Relaxed surfaces of Ba2CdTi2O7 (P-421m)

Miller indices refer to the conventional cell with roughly a = 8.7 Å, c = 5.6 Å. A slab's termination, or an adsorbate's site, needn't be the most stable one. Unless it was free, the lattice is the bulk crystal's, which may come from another functional.

A (101) slab (12 Ba, 6 Cd, 42 O and 12 Ti atoms), relaxed in r2SCAN with the first 38 atoms held:
72
Lattice="8.7853 0 0 0 10.4175 0 0 0 31.447" pbc="T T F"
Cd 0 6.017 12.183
O 0.758 8.033 12.283
O 7.523 2.585 12.621
Ti 3.164 4.815 12.582
O 3.634 3.073 12.673
O 5.655 7.874 12.747
Ba 7.334 10.014 12.98
Ba 2.942 8.734 13.746
O 1.263 0.456 13.978
Ti 7.556 3.515 14.143
O 8.027 5.257 14.052
O 3.13 5.745 14.104
O 5.151 0.297 14.443
Cd 4.393 2.313 14.543
O 6.039 3.58 15.121
Ba 5.844 6.287 15.305
O 0 2.836 15.364
Ti 1.229 1.443 15.464
O 7.139 9.037 15.511
O 2.746 2.301 15.936
Ti 5.622 9.896 15.983
Ba 1.451 5.052 16.142
O 4.393 8.503 16.083
O 1.646 7.759 16.326
Cd 0 9.026 16.904
O 0.758 0.625 17.004
O 7.523 5.594 17.343
Ti 3.164 7.823 17.303
O 3.634 6.082 17.394
O 5.655 0.466 17.469
Ba 7.334 2.605 17.701
Ba 2.942 1.325 18.467
O 1.263 3.464 18.7
O 8.027 8.266 18.774
O 3.13 8.753 18.826
Ti 7.556 6.524 18.865
O 5.151 3.305 19.164
Cd 4.393 5.322 19.264
O 7.376 10.03 7.98
Ba 7.577 7.615 8.322
O 1.017 7.868 9.339
Ti 7.499 0.652 9.4
O 8.127 2.31 9.42
O 5.423 7.924 9.738
Cd 4.49 9.756 10.174
O 5.896 0.867 10.318
Ba 6.075 3.42 10.705
Ti 1.135 8.89 10.735
O 8.597 10.207 10.686
O 7.128 6.004 10.767
O 2.654 9.874 11.125
Ti 5.624 6.904 11.229
O 4.397 5.53 11.361
Ba 1.274 2.04 11.51
O 1.539 4.587 11.844
O 5.932 6.752 19.603
Ba 5.667 9.299 19.937
O 0.005 5.809 20.086
Ti 1.231 4.435 20.218
O 7.047 1.465 20.322
Ti 5.528 2.449 20.712
O 2.736 5.335 20.68
Ba 1.682 7.919 20.742
O 4.204 1.132 20.761
O 1.504 0.054 21.129
Cd 0.098 1.583 21.273
O 1.03 3.415 21.709
Ti 3.106 0.27 22.047
O 3.734 9.029 22.027
O 5.41 3.471 22.108
Ba 3.184 3.724 23.125
O 2.984 1.309 23.467

A (001) slab (8 Ba, 4 Cd, 28 O and 8 Ti atoms), relaxed in r2SCAN:
48
Lattice="8.7853 0 0 0 8.7853 0 0 0 26.9549" pbc="T T F"
Ba 3.051 1.342 8.315
Ba 5.735 7.443 8.315
O 5.478 1.085 9.212
O 3.308 7.7 9.212
O 0.952 1.549 9.581
O 2.843 3.44 9.581
O 5.942 5.345 9.581
O 7.833 7.236 9.581
O 0 4.393 9.734
Ti 1.213 3.18 10.36
Ti 7.572 5.606 10.36
Cd 0 0 10.7
Cd 4.393 4.393 10.7
Ti 5.616 1.223 11.008
Ti 3.17 7.562 11.008
O 4.393 0 11.703
O 7.13 0.757 11.851
O 5.149 2.737 11.851
O 3.636 6.048 11.851
O 1.655 8.028 11.851
O 1.242 3.151 12.148
O 7.543 5.635 12.148
Ba 7.337 2.944 13.447
Ba 1.449 5.841 13.447
Ba 2.944 1.449 13.507
Ba 5.841 7.337 13.507
O 5.635 1.242 14.807
O 3.151 7.543 14.807
O 0.757 1.655 15.104
O 2.737 3.636 15.104
O 6.048 5.149 15.104
O 8.028 7.13 15.104
O 0 4.393 15.252
Ti 1.223 3.17 15.946
Ti 7.562 5.616 15.946
Cd 0 0 16.255
Cd 4.393 4.393 16.255
Ti 5.606 1.213 16.595
Ti 3.18 7.572 16.595
O 4.393 0 17.221
O 7.236 0.952 17.374
O 5.345 2.843 17.374
O 3.44 5.942 17.374
O 1.549 7.833 17.374
O 1.085 3.308 17.743
O 7.7 5.478 17.743
Ba 7.443 3.051 18.64
Ba 1.342 5.735 18.64

A (102) slab (16 Ba, 8 Cd, 56 O and 16 Ti atoms), relaxed in r2SCAN with the first 48 atoms held:
96
Lattice="8.7853 0 0 0 18.441 0 0 0 29.5481" pbc="T T F"
O 5.151 5.661 12.16
Ba 1.451 18.194 12.353
O 5.655 13.421 12.462
Ti 7.556 8.849 12.695
O 7.139 3.767 12.764
Cd 4.393 7.585 12.774
O 8.027 10.556 13.053
O 1.646 2.322 13.224
O 4.393 3.104 13.18
O 3.13 11.014 13.228
Ba 7.334 15.429 13.234
Ti 5.622 4.476 13.44
Ti 1.229 6.508 13.441
Ba 2.942 13.996 13.647
O 0 7.88 13.701
O 6.039 8.662 13.657
O 7.523 18.41 13.653
O 3.634 0.428 13.828
Cd 0 3.399 14.107
O 2.746 7.217 14.117
Ti 3.164 2.134 14.186
O 1.263 16.004 14.419
Ba 5.844 11.231 14.528
O 0.758 5.322 14.721
O 5.151 15.732 14.827
Ba 1.451 9.823 15.02
O 5.655 5.05 15.129
Ti 7.556 0.479 15.362
O 7.139 13.837 15.431
Cd 4.393 17.655 15.441
O 8.027 2.185 15.72
O 4.393 13.174 15.848
O 3.13 2.644 15.895
Ba 7.334 7.058 15.901
O 1.646 12.392 15.891
Ti 5.622 14.547 16.107
Ti 1.229 16.578 16.109
O 6.039 0.291 16.324
Ba 2.942 5.625 16.314
O 7.523 10.04 16.32
O 0 17.95 16.368
O 3.634 10.498 16.495
Cd 0 13.47 16.774
O 2.746 17.287 16.784
Ti 3.164 12.205 16.853
O 1.263 7.634 17.087
Ba 5.844 2.86 17.195
O 0.758 15.393 17.388
Ba 7.562 14.26 8.211
O 7.304 16.717 8.455
O 1.067 14.369 9.203
O 5.31 14.148 9.522
Ba 1.32 8.198 10.087
O 7.308 12.446 10.111
Ti 7.486 17.39 10.07
O 8.023 0.605 10.427
Cd 4.531 15.826 10.453
O 4.499 11.424 10.605
O 1.57 10.563 10.696
Ti 5.67 12.83 10.745
Ti 1.171 14.993 10.812
Ba 7.424 5.584 10.898
O 7.657 8.127 11.039
O 8.663 16.308 11.093
O 5.915 17.28 11.064
O 3.408 8.712 11.262
O 2.683 15.884 11.417
Ti 3.202 10.514 11.511
Cd 0.053 11.865 11.477
O 1.024 6.09 11.697
Ba 6.046 1.201 12.053
O 0.8 13.794 12.132
O 5.193 7.26 17.416
Ba 1.653 1.412 17.495
O 5.417 14.964 17.851
Ti 7.595 10.54 18.037
O 7.075 5.17 18.131
Cd 4.446 9.189 18.071
O 7.801 12.342 18.286
O 1.523 3.774 18.484
O 4.27 4.746 18.455
O 3.264 12.927 18.509
Ti 5.563 6.061 18.736
Ba 3.031 15.47 18.651
Ti 1.277 8.224 18.803
O 0.107 9.63 18.943
O 5.963 10.491 18.852
O 3.63 2.008 19.121
Cd 0.138 5.229 19.095
O 2.915 8.608 19.437
Ti 3.093 3.664 19.478
Ba 5.713 12.857 19.461
O 0.917 6.906 20.026
O 5.46 6.685 20.345
O 2.912 4.337 21.093
Ba 3.169 6.794 21.337

A (201) slab (12 Ba, 6 Cd, 42 O and 12 Ti atoms), relaxed in r2SCAN with the first 32 atoms held:
72
Lattice="8.7853 0 0 0 14.2321 0 0 0 28.4755" pbc="T T F"
Ti 1.229 5.582 11.94
O 2.746 6.549 12.1
O 3.634 10.599 12.221
O 7.523 10.122 12.334
O 3.13 13.594 12.685
O 8.027 13.117 12.798
O 7.139 2.935 12.92
Ti 5.622 3.901 13.08
Ti 7.556 11.504 13.462
Ba 5.844 0.272 13.638
O 4.393 2.621 13.637
O 0.758 5.321 13.664
Ba 7.334 7.421 13.664
O 1.646 1.999 14.113
Cd 0 3.386 14.238
O 5.655 5.325 14.154
Cd 4.393 10.502 14.238
O 1.263 8.563 14.321
O 6.039 11.889 14.362
Ba 2.942 6.467 14.811
O 5.151 8.567 14.812
O 0 11.267 14.838
Ba 1.451 13.616 14.837
Ti 3.164 2.384 15.014
Ti 1.229 9.987 15.395
O 2.746 10.953 15.555
O 3.634 0.771 15.677
O 7.523 0.294 15.79
O 3.13 3.766 16.141
O 8.027 3.289 16.254
O 7.139 7.339 16.376
Ti 5.622 8.306 16.536
O 4.374 0.973 9.015
O 7.621 8.6 9.274
O 7.377 0.052 9.482
O 6.813 5.539 9.473
Ti 5.527 0.039 9.898
Ti 7.363 7.091 10.141
Ba 7.315 3.082 10.212
Ba 5.876 10.099 10.392
O 4.746 12.575 10.432
Cd 8.677 13.188 10.656
O 1.578 11.931 10.8
O 1.21 4.05 11.04
Cd 4.581 6.134 11.056
Ba 3.179 2.1 11.162
O 5.572 1.106 11.324
O 5.992 7.667 11.292
O 5.033 4.103 11.375
O 0.01 6.902 11.373
Ti 3.245 12.275 11.527
Ba 1.289 9.306 11.605
Ti 7.638 1.613 16.948
Ba 5.682 4.582 16.87
O 4.402 6.986 17.102
O 0.64 9.785 17.101
O 1.599 6.22 17.184
O 1.179 12.782 17.151
Ba 7.571 11.788 17.313
Cd 0.188 7.754 17.42
O 5.602 9.838 17.435
O 5.971 1.957 17.675
Cd 4.284 0.7 17.819
O 0.353 1.313 18.044
Ba 1.483 3.789 18.084
Ti 2.971 6.797 18.335
Ba 2.922 10.806 18.263
Ti 1.134 13.849 18.577
O 2.421 8.349 19.002
O 2.984 13.836 18.994
O 3.228 5.288 19.202
O 8.766 12.915 19.461
